Relaxed structures from a DFT study of the reaction Ge2H6(g) + Cl* → GeH3* + GeH3Cl(g) (exchange with a surface group; the two bonds swap partners) at a surface Si atom that is rebonded to a step on Cl-covered Si(001)-2×1 with rebonded SB steps

They can include metastable forms and reference structures, such as a clean host or a free molecule. Learned potentials proposed many of the starting structures, and made any amorphous part.

A slab (Cl28Ge2H70Si204), relaxed in r2SCAN+rVV10 with the first 128 atoms held:
304
Lattice="15.3748 0 0 0 30.7495 0 0 0 27.5" pbc="T T F"
H 1.922 0.789 6
H 5.766 0.789 6
H 9.609 0.789 6
H 13.453 0.789 6
H 1.922 3.055 6
H 5.766 3.055 6
H 9.609 3.055 6
H 13.453 3.055 6
H 1.922 4.633 6
H 5.766 4.633 6
H 9.609 4.633 6
H 13.453 4.633 6
H 1.922 6.899 6
H 5.766 6.899 6
H 9.609 6.899 6
H 13.453 6.899 6
H 1.922 8.476 6
H 5.766 8.476 6
H 9.609 8.476 6
H 13.453 8.476 6
H 1.922 10.742 6
H 5.766 10.742 6
H 9.609 10.742 6
H 13.453 10.742 6
H 1.922 12.32 6
H 5.766 12.32 6
H 9.609 12.32 6
H 13.453 12.32 6
H 1.922 14.586 6
H 5.766 14.586 6
H 9.609 14.586 6
H 13.453 14.586 6
H 1.922 16.164 6
H 5.766 16.164 6
H 9.609 16.164 6
H 13.453 16.164 6
H 1.922 18.43 6
H 5.766 18.43 6
H 9.609 18.43 6
H 13.453 18.43 6
H 1.922 20.007 6
H 5.766 20.007 6
H 9.609 20.007 6
H 13.453 20.007 6
H 1.922 22.273 6
H 5.766 22.273 6
H 9.609 22.273 6
H 13.453 22.273 6
H 1.922 23.851 6
H 5.766 23.851 6
H 9.609 23.851 6
H 13.453 23.851 6
H 1.922 26.117 6
H 5.766 26.117 6
H 9.609 26.117 6
H 13.453 26.117 6
H 1.922 27.695 6
H 5.766 27.695 6
H 9.609 27.695 6
H 13.453 27.695 6
H 1.922 29.961 6
H 5.766 29.961 6
H 9.609 29.961 6
H 13.453 29.961 6
Si 1.922 1.922 6.968
Si 5.766 1.922 6.968
Si 9.609 1.922 6.968
Si 13.453 1.922 6.968
Si 1.922 5.766 6.968
Si 5.766 5.766 6.968
Si 9.609 5.766 6.968
Si 13.453 5.766 6.968
Si 1.922 9.609 6.968
Si 5.766 9.609 6.968
Si 9.609 9.609 6.968
Si 13.453 9.609 6.968
Si 1.922 13.453 6.968
Si 5.766 13.453 6.968
Si 9.609 13.453 6.968
Si 13.453 13.453 6.968
Si 1.922 17.297 6.968
Si 5.766 17.297 6.968
Si 9.609 17.297 6.968
Si 13.453 17.297 6.968
Si 1.922 21.14 6.968
Si 5.766 21.14 6.968
Si 9.609 21.14 6.968
Si 13.453 21.14 6.968
Si 1.922 24.984 6.968
Si 5.766 24.984 6.968
Si 9.609 24.984 6.968
Si 13.453 24.984 6.968
Si 1.922 28.828 6.968
Si 5.766 28.828 6.968
Si 9.609 28.828 6.968
Si 13.453 28.828 6.968
Si 0 1.922 8.327
Si 3.844 1.922 8.327
Si 7.687 1.922 8.327
Si 11.531 1.922 8.327
Si 0 5.766 8.327
Si 3.844 5.766 8.327
Si 7.687 5.766 8.327
Si 11.531 5.766 8.327
Si 0 9.609 8.327
Si 3.844 9.609 8.327
Si 7.687 9.609 8.327
Si 11.531 9.609 8.327
Si 0 13.453 8.327
Si 3.844 13.453 8.327
Si 7.687 13.453 8.327
Si 11.531 13.453 8.327
Si 0 17.297 8.327
Si 3.844 17.297 8.327
Si 7.687 17.297 8.327
Si 11.531 17.297 8.327
Si 0 21.14 8.327
Si 3.844 21.14 8.327
Si 7.687 21.14 8.327
Si 11.531 21.14 8.327
Si 0 24.984 8.327
Si 3.844 24.984 8.327
Si 7.687 24.984 8.327
Si 11.531 24.984 8.327
Si 0 28.828 8.327
Si 3.844 28.828 8.327
Si 7.687 28.828 8.327
Si 11.531 28.828 8.327
Si 0 3.844 9.633
Si 3.844 3.844 9.633
Si 7.687 3.844 9.633
Si 11.531 3.844 9.633
Si 3.861 11.529 9.619
Si 7.671 11.529 9.619
Si 11.549 11.529 9.618
Si 15.359 11.53 9.619
Si 3.86 26.909 9.619
Si 7.671 26.909 9.619
Si 11.547 26.909 9.619
Si 15.358 26.909 9.619
Si 3.869 15.38 9.671
Si 7.661 15.38 9.672
Si 11.554 15.38 9.67
Si 15.353 15.38 9.671
Si 3.876 19.218 9.708
Si 7.655 19.219 9.708
Si 11.563 19.219 9.708
Si 15.341 19.219 9.707
Si 3.868 23.056 9.669
Si 7.663 23.056 9.669
Si 11.555 23.056 9.669
Si 15.35 23.056 9.669
Si 3.846 7.719 9.788
Si 7.686 7.718 9.787
Si 11.534 7.719 9.788
Si 15.372 7.718 9.788
Si 3.846 30.718 9.789
Si 7.686 30.718 9.789
Si 11.533 30.718 9.789
Si 15.373 30.718 9.789
Si 1.923 11.522 10.884
Si 9.611 11.519 10.882
Si 1.922 26.922 10.885
Si 9.609 26.921 10.885
Si 1.922 3.844 10.954
Si 5.766 3.843 10.954
Si 9.609 3.844 10.954
Si 13.453 3.844 10.954
Si 5.766 11.589 10.959
Si 13.454 11.587 10.957
Si 1.924 15.385 10.958
Si 9.608 15.387 10.956
Si 1.92 19.221 10.999
Si 9.609 19.218 11.002
Si 1.921 23.048 10.953
Si 9.609 23.047 10.954
Si 5.766 26.85 10.957
Si 13.453 26.85 10.957
Si 5.764 15.422 11.077
Si 13.453 15.429 11.071
Si 5.765 23.007 11.071
Si 13.453 23.008 11.071
Si 1.921 7.764 11.221
Si 5.766 7.781 11.231
Si 9.61 7.765 11.222
Si 13.453 7.784 11.234
Si 5.766 19.218 11.166
Si 13.452 19.219 11.167
Si 1.922 30.67 11.224
Si 5.766 30.653 11.234
Si 9.609 30.67 11.225
Si 13.453 30.653 11.235
Si 1.932 13.416 12.2
Si 9.606 13.416 12.191
Si 1.921 25.019 12.185
Si 9.609 25.019 12.186
Si 13.454 13.475 12.341
Si 1.918 17.279 12.303
Si 9.609 17.276 12.308
Si 1.921 21.161 12.307
Si 9.609 21.16 12.308
Si 5.765 24.962 12.342
Si 13.453 24.962 12.342
Si 1.922 1.991 12.424
Si 5.766 1.985 12.423
Si 9.609 1.991 12.425
Si 13.453 1.986 12.423
Si 1.922 5.696 12.425
Si 5.765 5.701 12.423
Si 9.609 5.696 12.425
Si 13.453 5.702 12.423
Si 5.762 13.469 12.357
Si 1.917 9.845 12.512
Si 9.614 9.845 12.514
Si 5.768 9.869 12.539
Si 13.454 9.873 12.547
Si 5.766 17.274 12.544
Si 13.452 17.275 12.546
Si 5.765 21.162 12.546
Si 13.452 21.162 12.547
Si 1.922 28.592 12.524
Si 5.766 28.563 12.547
Si 9.609 28.591 12.524
Si 13.453 28.563 12.547
Si -0.001 2.631 13.633
Si 3.845 2.63 13.632
Si 7.686 2.631 13.633
Si 11.532 2.631 13.632
Si -0.001 5.058 13.632
Si 3.845 5.056 13.634
Si 7.686 5.058 13.633
Si 11.532 5.057 13.632
Si 0.052 13.131 13.583
Si 3.795 13.12 13.615
Si 7.739 13.124 13.596
Si 11.48 13.131 13.582
Si 0.052 25.306 13.583
Si 3.791 25.306 13.582
Si 7.739 25.305 13.582
Si 11.479 25.305 13.583
Si 0.02 10.628 13.734
Si 3.822 10.602 13.727
Si 7.711 10.616 13.725
Si 11.512 10.627 13.734
Si 0.019 27.809 13.735
Si 3.824 27.809 13.735
Si 7.706 27.809 13.735
Si 11.512 27.809 13.735
Si 0.103 17.182 13.799
Si 3.737 17.185 13.79
Si 7.791 17.179 13.801
Si 11.427 17.18 13.8
Si 0.104 21.257 13.801
Si 3.739 21.257 13.799
Si 7.791 21.256 13.801
Si 11.426 21.256 13.801
Si 0.697 15.067 14.903
Si 3.137 15.083 14.904
Si 8.393 15.067 14.907
Si 10.833 15.065 14.903
Si 0.702 23.371 14.903
Si 3.142 23.371 14.903
Si 8.388 23.371 14.904
Si 10.829 23.371 14.904
Si 0.706 19.219 14.977
Si 3.138 19.22 14.975
Si 8.392 19.218 14.978
Si 10.825 19.218 14.978
Cl 0 1.916 15.566
Cl 3.844 1.913 15.564
Cl 7.687 1.916 15.566
Cl 11.531 1.915 15.565
Cl 0 5.773 15.565
Cl 3.846 5.765 15.569
Cl 7.684 5.775 15.566
Cl 11.531 5.774 15.565
Cl 3.801 9.795 15.628
Cl 7.741 9.869 15.65
Cl 0.023 9.937 15.679
Cl 11.514 9.934 15.678
Cl 0.018 28.501 15.679
Cl 3.825 28.501 15.679
Cl 7.705 28.501 15.68
Cl 11.513 28.501 15.68
H 5.725 12.352 16.51
Cl 0.04 15.091 16.857
Cl 7.747 15.114 16.865
Cl 11.494 15.09 16.857
Cl 3.78 15.211 16.86
Cl 0.036 19.218 16.927
Cl 3.811 19.224 16.924
Cl 7.722 19.218 16.928
Cl 11.495 19.218 16.928
Cl 0.042 23.346 16.857
Cl 3.802 23.346 16.856
Cl 7.729 23.346 16.858
Cl 11.487 23.346 16.858
H 3.748 12.107 17.978
Ge 5.273 12.127 17.956
H 5.683 8.87 18.06
H 5.756 13.308 18.792
Ge 6.14 10.08 18.865
H 7.664 10.104 18.887
H 5.64 9.925 20.299

A slab (Cl28Ge2H70Si204), relaxed in r2SCAN+rVV10 with the first 128 atoms held:
304
Lattice="15.3748 0 0 0 30.7495 0 0 0 27.5" pbc="T T F"
H 1.922 0.789 6
H 5.766 0.789 6
H 9.609 0.789 6
H 13.453 0.789 6
H 1.922 3.055 6
H 5.766 3.055 6
H 9.609 3.055 6
H 13.453 3.055 6
H 1.922 4.633 6
H 5.766 4.633 6
H 9.609 4.633 6
H 13.453 4.633 6
H 1.922 6.899 6
H 5.766 6.899 6
H 9.609 6.899 6
H 13.453 6.899 6
H 1.922 8.476 6
H 5.766 8.476 6
H 9.609 8.476 6
H 13.453 8.476 6
H 1.922 10.742 6
H 5.766 10.742 6
H 9.609 10.742 6
H 13.453 10.742 6
H 1.922 12.32 6
H 5.766 12.32 6
H 9.609 12.32 6
H 13.453 12.32 6
H 1.922 14.586 6
H 5.766 14.586 6
H 9.609 14.586 6
H 13.453 14.586 6
H 1.922 16.164 6
H 5.766 16.164 6
H 9.609 16.164 6
H 13.453 16.164 6
H 1.922 18.43 6
H 5.766 18.43 6
H 9.609 18.43 6
H 13.453 18.43 6
H 1.922 20.007 6
H 5.766 20.007 6
H 9.609 20.007 6
H 13.453 20.007 6
H 1.922 22.273 6
H 5.766 22.273 6
H 9.609 22.273 6
H 13.453 22.273 6
H 1.922 23.851 6
H 5.766 23.851 6
H 9.609 23.851 6
H 13.453 23.851 6
H 1.922 26.117 6
H 5.766 26.117 6
H 9.609 26.117 6
H 13.453 26.117 6
H 1.922 27.695 6
H 5.766 27.695 6
H 9.609 27.695 6
H 13.453 27.695 6
H 1.922 29.961 6
H 5.766 29.961 6
H 9.609 29.961 6
H 13.453 29.961 6
Si 1.922 1.922 6.968
Si 5.766 1.922 6.968
Si 9.609 1.922 6.968
Si 13.453 1.922 6.968
Si 1.922 5.766 6.968
Si 5.766 5.766 6.968
Si 9.609 5.766 6.968
Si 13.453 5.766 6.968
Si 1.922 9.609 6.968
Si 5.766 9.609 6.968
Si 9.609 9.609 6.968
Si 13.453 9.609 6.968
Si 1.922 13.453 6.968
Si 5.766 13.453 6.968
Si 9.609 13.453 6.968
Si 13.453 13.453 6.968
Si 1.922 17.297 6.968
Si 5.766 17.297 6.968
Si 9.609 17.297 6.968
Si 13.453 17.297 6.968
Si 1.922 21.14 6.968
Si 5.766 21.14 6.968
Si 9.609 21.14 6.968
Si 13.453 21.14 6.968
Si 1.922 24.984 6.968
Si 5.766 24.984 6.968
Si 9.609 24.984 6.968
Si 13.453 24.984 6.968
Si 1.922 28.828 6.968
Si 5.766 28.828 6.968
Si 9.609 28.828 6.968
Si 13.453 28.828 6.968
Si 0 1.922 8.327
Si 3.844 1.922 8.327
Si 7.687 1.922 8.327
Si 11.531 1.922 8.327
Si 0 5.766 8.327
Si 3.844 5.766 8.327
Si 7.687 5.766 8.327
Si 11.531 5.766 8.327
Si 0 9.609 8.327
Si 3.844 9.609 8.327
Si 7.687 9.609 8.327
Si 11.531 9.609 8.327
Si 0 13.453 8.327
Si 3.844 13.453 8.327
Si 7.687 13.453 8.327
Si 11.531 13.453 8.327
Si 0 17.297 8.327
Si 3.844 17.297 8.327
Si 7.687 17.297 8.327
Si 11.531 17.297 8.327
Si 0 21.14 8.327
Si 3.844 21.14 8.327
Si 7.687 21.14 8.327
Si 11.531 21.14 8.327
Si 0 24.984 8.327
Si 3.844 24.984 8.327
Si 7.687 24.984 8.327
Si 11.531 24.984 8.327
Si 0 28.828 8.327
Si 3.844 28.828 8.327
Si 7.687 28.828 8.327
Si 11.531 28.828 8.327
Si 0 3.844 9.633
Si 3.844 3.844 9.633
Si 7.687 3.844 9.633
Si 11.531 3.844 9.633
Si 3.859 11.529 9.618
Si 7.672 11.529 9.619
Si 11.546 11.529 9.62
Si 15.359 11.529 9.618
Si 3.86 26.909 9.619
Si 7.671 26.909 9.619
Si 11.547 26.909 9.619
Si 15.359 26.909 9.619
Si 3.87 15.38 9.671
Si 7.664 15.38 9.671
Si 11.554 15.379 9.671
Si 15.349 15.381 9.67
Si 3.876 19.219 9.708
Si 7.655 19.219 9.707
Si 11.565 19.219 9.707
Si 15.343 19.218 9.709
Si 3.868 23.056 9.669
Si 7.663 23.056 9.669
Si 11.556 23.056 9.669
Si 15.351 23.056 9.669
Si -0.001 7.719 9.788
Si 3.845 7.719 9.788
Si 7.685 7.719 9.788
Si 11.533 7.719 9.788
Si 3.846 30.717 9.789
Si 7.686 30.717 9.789
Si 11.533 30.717 9.789
Si 15.373 30.718 9.789
Si 1.922 11.516 10.885
Si 9.608 11.521 10.888
Si 1.922 26.921 10.885
Si 9.609 26.922 10.885
Si 1.922 3.844 10.953
Si 5.766 3.844 10.954
Si 9.609 3.844 10.953
Si 13.453 3.844 10.954
Si 5.765 11.59 10.956
Si 13.453 11.59 10.956
Si 1.922 15.389 10.954
Si 9.608 15.384 10.96
Si 1.922 19.218 11.003
Si 9.611 19.221 10.998
Si 1.922 23.047 10.954
Si 9.61 23.048 10.953
Si 5.766 26.85 10.957
Si 13.453 26.85 10.957
Si 5.768 15.425 11.075
Si 13.452 15.428 11.073
Si 5.765 23.007 11.071
Si 13.453 23.007 11.071
Si 1.922 7.766 11.224
Si 5.764 7.782 11.232
Si 9.61 7.764 11.222
Si 13.453 7.783 11.232
Si 5.765 19.219 11.166
Si 13.454 19.218 11.167
Si 1.922 30.67 11.225
Si 5.765 30.653 11.234
Si 9.609 30.67 11.225
Si 13.453 30.653 11.235
Si 1.921 13.418 12.186
Si 9.604 13.415 12.205
Si 1.922 25.019 12.186
Si 9.609 25.019 12.186
Si 13.448 13.474 12.346
Si 1.923 17.275 12.309
Si 9.612 17.28 12.3
Si 1.922 21.16 12.309
Si 9.61 21.161 12.307
Si 5.766 24.962 12.341
Si 13.453 24.962 12.341
Si 1.922 1.991 12.424
Si 5.766 1.985 12.423
Si 9.61 1.991 12.424
Si 13.453 1.986 12.423
Si 1.922 5.696 12.425
Si 5.766 5.702 12.424
Si 9.609 5.696 12.425
Si 13.453 5.702 12.424
Si 5.772 13.472 12.351
Si 1.922 9.845 12.524
Si 9.61 9.843 12.516
Si 5.761 9.872 12.537
Si 13.456 9.874 12.539
Si 5.765 17.275 12.544
Si 13.453 17.274 12.547
Si 5.766 21.162 12.546
Si 13.453 21.162 12.547
Si 1.922 28.591 12.524
Si 5.766 28.563 12.547
Si 9.609 28.591 12.524
Si 13.453 28.563 12.547
Si -0.001 2.631 13.632
Si 3.845 2.63 13.632
Si 7.686 2.63 13.632
Si 11.533 2.631 13.633
Si -0.001 5.057 13.633
Si 3.845 5.057 13.633
Si 7.686 5.057 13.634
Si 11.532 5.058 13.634
Si 0.051 13.131 13.582
Si 3.791 13.131 13.582
Si 7.736 13.122 13.613
Si 11.479 13.127 13.599
Si 0.052 25.305 13.583
Si 3.792 25.305 13.583
Si 7.739 25.305 13.582
Si 11.479 25.305 13.583
Si 0.018 10.628 13.734
Si 3.825 10.628 13.734
Si 7.703 10.605 13.728
Si 11.515 10.618 13.727
Si 0.019 27.808 13.735
Si 3.825 27.808 13.735
Si 7.707 27.808 13.735
Si 11.512 27.808 13.735
Si 0.104 17.18 13.802
Si 3.741 17.179 13.802
Si 7.796 17.185 13.788
Si 11.425 17.181 13.797
Si 0.105 21.256 13.801
Si 3.74 21.256 13.801
Si 7.792 21.257 13.799
Si 11.427 21.256 13.8
Si 0.702 15.065 14.905
Si 3.143 15.064 14.905
Si 8.388 15.082 14.907
Si 10.831 15.071 14.912
Si 0.702 23.371 14.904
Si 3.142 23.371 14.904
Si 8.389 23.371 14.903
Si 10.83 23.371 14.903
Si 0.706 19.218 14.978
Si 3.138 19.218 14.978
Si 8.393 19.219 14.974
Si 10.825 19.218 14.976
Cl 0 1.915 15.565
Cl 3.844 1.915 15.565
Cl 7.687 1.914 15.565
Cl 11.531 1.916 15.566
Cl -0.001 5.773 15.565
Cl 3.844 5.773 15.565
Cl 7.69 5.766 15.569
Cl 11.529 5.774 15.567
Cl 7.684 9.807 15.634
Cl 0.016 9.936 15.679
Cl 3.831 9.938 15.679
Cl 11.543 9.872 15.652
Cl 0.018 28.499 15.68
Cl 3.826 28.5 15.68
Cl 7.705 28.499 15.68
Cl 11.513 28.5 15.68
H 9.569 12.358 16.56
Cl 7.698 15.224 16.847
Cl 0.046 15.088 16.86
Cl 3.8 15.084 16.859
Cl 11.516 15.145 16.855
Cl 0.035 19.218 16.928
Cl 3.809 19.218 16.928
Cl 7.719 19.223 16.923
Cl 11.496 19.219 16.926
Cl 0.043 23.346 16.858
Cl 3.8 23.346 16.858
Cl 7.73 23.345 16.857
Cl 11.488 23.346 16.858
H 7.591 12.108 18.023
Ge 9.115 12.124 18.007
H 9.529 8.863 18.118
H 9.603 13.299 18.846
Ge 10 10.081 18.904
H 11.524 10.113 18.893
H 9.532 9.941 20.349

A slab (Cl27GeH67Si204), relaxed in r2SCAN+rVV10 with the first 128 atoms held:
299
Lattice="15.3748 0 0 0 30.7495 0 0 0 27.5" pbc="T T F"
H 1.922 0.789 6
H 5.766 0.789 6
H 9.609 0.789 6
H 13.453 0.789 6
H 1.922 3.055 6
H 5.766 3.055 6
H 9.609 3.055 6
H 13.453 3.055 6
H 1.922 4.633 6
H 5.766 4.633 6
H 9.609 4.633 6
H 13.453 4.633 6
H 1.922 6.899 6
H 5.766 6.899 6
H 9.609 6.899 6
H 13.453 6.899 6
H 1.922 8.476 6
H 5.766 8.476 6
H 9.609 8.476 6
H 13.453 8.476 6
H 1.922 10.742 6
H 5.766 10.742 6
H 9.609 10.742 6
H 13.453 10.742 6
H 1.922 12.32 6
H 5.766 12.32 6
H 9.609 12.32 6
H 13.453 12.32 6
H 1.922 14.586 6
H 5.766 14.586 6
H 9.609 14.586 6
H 13.453 14.586 6
H 1.922 16.164 6
H 5.766 16.164 6
H 9.609 16.164 6
H 13.453 16.164 6
H 1.922 18.43 6
H 5.766 18.43 6
H 9.609 18.43 6
H 13.453 18.43 6
H 1.922 20.007 6
H 5.766 20.007 6
H 9.609 20.007 6
H 13.453 20.007 6
H 1.922 22.273 6
H 5.766 22.273 6
H 9.609 22.273 6
H 13.453 22.273 6
H 1.922 23.851 6
H 5.766 23.851 6
H 9.609 23.851 6
H 13.453 23.851 6
H 1.922 26.117 6
H 5.766 26.117 6
H 9.609 26.117 6
H 13.453 26.117 6
H 1.922 27.695 6
H 5.766 27.695 6
H 9.609 27.695 6
H 13.453 27.695 6
H 1.922 29.961 6
H 5.766 29.961 6
H 9.609 29.961 6
H 13.453 29.961 6
Si 1.922 1.922 6.968
Si 5.766 1.922 6.968
Si 9.609 1.922 6.968
Si 13.453 1.922 6.968
Si 1.922 5.766 6.968
Si 5.766 5.766 6.968
Si 9.609 5.766 6.968
Si 13.453 5.766 6.968
Si 1.922 9.609 6.968
Si 5.766 9.609 6.968
Si 9.609 9.609 6.968
Si 13.453 9.609 6.968
Si 1.922 13.453 6.968
Si 5.766 13.453 6.968
Si 9.609 13.453 6.968
Si 13.453 13.453 6.968
Si 1.922 17.297 6.968
Si 5.766 17.297 6.968
Si 9.609 17.297 6.968
Si 13.453 17.297 6.968
Si 1.922 21.14 6.968
Si 5.766 21.14 6.968
Si 9.609 21.14 6.968
Si 13.453 21.14 6.968
Si 1.922 24.984 6.968
Si 5.766 24.984 6.968
Si 9.609 24.984 6.968
Si 13.453 24.984 6.968
Si 1.922 28.828 6.968
Si 5.766 28.828 6.968
Si 9.609 28.828 6.968
Si 13.453 28.828 6.968
Si 0 1.922 8.327
Si 3.844 1.922 8.327
Si 7.687 1.922 8.327
Si 11.531 1.922 8.327
Si 0 5.766 8.327
Si 3.844 5.766 8.327
Si 7.687 5.766 8.327
Si 11.531 5.766 8.327
Si 0 9.609 8.327
Si 3.844 9.609 8.327
Si 7.687 9.609 8.327
Si 11.531 9.609 8.327
Si 0 13.453 8.327
Si 3.844 13.453 8.327
Si 7.687 13.453 8.327
Si 11.531 13.453 8.327
Si 0 17.297 8.327
Si 3.844 17.297 8.327
Si 7.687 17.297 8.327
Si 11.531 17.297 8.327
Si 0 21.14 8.327
Si 3.844 21.14 8.327
Si 7.687 21.14 8.327
Si 11.531 21.14 8.327
Si 0 24.984 8.327
Si 3.844 24.984 8.327
Si 7.687 24.984 8.327
Si 11.531 24.984 8.327
Si 0 28.828 8.327
Si 3.844 28.828 8.327
Si 7.687 28.828 8.327
Si 11.531 28.828 8.327
Si 0 3.844 9.632
Si 3.843 3.843 9.632
Si 7.687 3.843 9.632
Si 11.531 3.843 9.632
Si 3.858 11.527 9.618
Si 7.671 11.528 9.62
Si 11.551 11.527 9.617
Si 15.359 11.528 9.622
Si 3.86 26.909 9.619
Si 7.671 26.909 9.619
Si 11.547 26.909 9.619
Si 15.358 26.909 9.619
Si 3.866 15.383 9.667
Si 7.664 15.382 9.67
Si 11.558 15.383 9.667
Si 15.35 15.381 9.671
Si 3.876 19.218 9.709
Si 7.655 19.218 9.709
Si 11.563 19.218 9.709
Si 15.342 19.218 9.709
Si 3.868 23.056 9.669
Si 7.663 23.056 9.669
Si 11.555 23.056 9.669
Si 15.35 23.056 9.669
Si 3.845 7.72 9.789
Si 7.685 7.719 9.788
Si 11.534 7.72 9.789
Si 15.373 7.72 9.79
Si 3.845 30.718 9.789
Si 7.685 30.717 9.789
Si 11.533 30.718 9.789
Si 15.373 30.717 9.789
Si 1.923 11.514 10.889
Si 9.613 11.514 10.88
Si 1.922 26.921 10.885
Si 9.609 26.921 10.885
Si 1.922 3.843 10.953
Si 5.765 3.84 10.952
Si 9.609 3.841 10.952
Si 13.453 3.843 10.954
Si 5.762 11.584 10.955
Si 13.453 11.586 10.962
Si 1.922 15.388 10.955
Si 9.613 15.397 10.95
Si 1.922 19.218 11.003
Si 9.609 19.218 11.004
Si 1.922 23.047 10.954
Si 9.609 23.048 10.954
Si 5.766 26.85 10.957
Si 13.453 26.85 10.957
Si 5.762 15.435 11.067
Si 13.453 15.428 11.074
Si 5.765 23.008 11.071
Si 13.453 23.007 11.071
Si 1.923 7.767 11.227
Si 5.765 7.78 11.234
Si 9.609 7.762 11.223
Si 13.453 7.784 11.237
Si 5.765 19.219 11.168
Si 13.452 19.217 11.169
Si 1.921 30.669 11.224
Si 5.766 30.652 11.234
Si 9.609 30.669 11.225
Si 13.453 30.652 11.234
Si 1.924 13.417 12.19
Si 9.62 13.422 12.173
Si 1.922 25.019 12.186
Si 9.609 25.019 12.186
Si 5.758 13.479 12.329
Si 13.451 13.474 12.347
Si 1.922 17.275 12.31
Si 9.608 17.277 12.313
Si 1.922 21.16 12.309
Si 9.609 21.162 12.309
Si 5.766 24.963 12.342
Si 13.453 24.961 12.342
Si 1.921 1.99 12.424
Si 5.765 1.984 12.424
Si 9.609 1.99 12.426
Si 13.453 1.985 12.422
Si 1.922 5.695 12.425
Si 5.763 5.698 12.419
Si 9.609 5.693 12.421
Si 13.453 5.701 12.423
Si 1.924 9.845 12.531
Si 9.616 9.84 12.518
Si 5.76 9.868 12.549
Si 5.766 17.277 12.548
Si 5.766 21.163 12.547
Si 13.452 21.162 12.548
Si 1.922 28.591 12.524
Si 5.766 28.563 12.547
Si 9.609 28.591 12.524
Si 13.453 28.562 12.548
Si 13.452 9.873 12.554
Si 13.45 17.273 12.551
Si -0.001 2.629 13.632
Si 3.844 2.627 13.633
Si 7.685 2.629 13.635
Si 11.533 2.629 13.632
Si -0.001 5.056 13.633
Si 3.845 5.054 13.633
Si 7.685 5.057 13.626
Si 11.532 5.055 13.632
Si 7.709 10.699 13.647
Si 0.053 13.133 13.584
Si 3.796 13.134 13.586
Si 7.738 13.14 13.55
Si 11.476 13.132 13.587
Si 0.052 25.305 13.583
Si 3.792 25.306 13.583
Si 7.739 25.307 13.583
Si 11.479 25.305 13.583
Si 0.02 10.63 13.739
Si 3.829 10.633 13.74
Si 11.506 10.631 13.737
Si 0.019 27.808 13.736
Si 3.825 27.809 13.735
Si 7.707 27.81 13.735
Si 11.512 27.808 13.736
Si 0.104 17.18 13.802
Si 3.74 17.182 13.802
Si 7.79 17.184 13.806
Si 11.423 17.176 13.808
Si 0.104 21.257 13.801
Si 3.739 21.258 13.801
Si 7.791 21.26 13.802
Si 11.426 21.256 13.802
Si 0.703 15.067 14.907
Si 3.145 15.068 14.907
Si 8.376 15.062 14.897
Si 10.816 15.061 14.911
Si 0.702 23.371 14.904
Si 3.142 23.372 14.904
Si 8.389 23.373 14.905
Si 10.829 23.371 14.905
Si 0.706 19.219 14.978
Si 3.138 19.22 14.978
Si 8.391 19.222 14.978
Si 10.823 19.218 14.98
H 7.732 10.13 15.139
Cl -0.001 1.914 15.565
Cl 3.843 1.91 15.565
Cl 7.687 1.914 15.567
Cl 11.533 1.915 15.565
Cl 0 5.771 15.566
Cl 3.847 5.768 15.567
Cl 7.682 5.795 15.553
Cl 11.529 5.771 15.565
Cl 0.019 9.94 15.685
Cl 3.875 9.93 15.684
Cl 11.458 9.91 15.674
Cl 0.019 28.5 15.68
Cl 3.828 28.504 15.679
Cl 7.704 28.504 15.679
Cl 11.512 28.501 15.68
H 6.612 12.127 15.909
H 8.908 12.097 15.925
Ge 7.742 11.228 16.584
Cl 0.044 15.091 16.861
Cl 3.804 15.087 16.861
Cl 7.714 15.065 16.854
Cl 11.473 15.077 16.866
Cl 0.035 19.219 16.928
Cl 3.809 19.22 16.928
Cl 7.719 19.219 16.928
Cl 11.494 19.22 16.93
Cl 0.043 23.347 16.859
Cl 3.801 23.347 16.858
Cl 7.731 23.349 16.859
Cl 11.488 23.348 16.859
